Relaxed crystal structures

Sc2V3O8 (C2/m), relaxed in r2SCAN:
{"group": "C2/m", "cell": {"a": 10.128, "b": 3.824, "c": 9.17, "beta": 123.03}, "sites": [["Sc", "4i", 0.4663, 0, 0.2506], ["V", "2a", 0, 0, 0], ["V", "4i", 0.2543, 0, 0.3701], ["O", "2b", 0, 0.5, 0], ["O", "2d", 0, 0.5, 0.5], ["O", "4i", 0.2371, 0, 0.1571], ["O", "4i", 0.0129, 0, 0.2253], ["O", "4i", 0.7299, 0, 0.3966]]}

CsO3 (P21/c), relaxed in r2SCAN:
{"group": "P2_1/c", "cell": {"a": 6.691, "b": 6.301, "c": 9.037, "beta": 120.69}, "sites": [["Cs", "4e", 0.2391, 0.2424, 0.0867], ["O", "4e", 0.0882, 0.5711, 0.789], ["O", "4e", 0.2582, 0.716, 0.8714], ["O", "4e", 0.3205, 0.7455, 0.038]]}

CsO3 (P21/c), relaxed in HSE06:
{"group": "P2_1/c", "cell": {"a": 6.967, "b": 6.438, "c": 9.332, "beta": 123.58}, "sites": [["Cs", "4e", 0.2291, 0.2416, 0.0871], ["O", "4e", 0.1076, 0.5735, 0.8004], ["O", "4e", 0.2755, 0.7076, 0.8946], ["O", "4e", 0.3075, 0.7479, 0.0458]]}
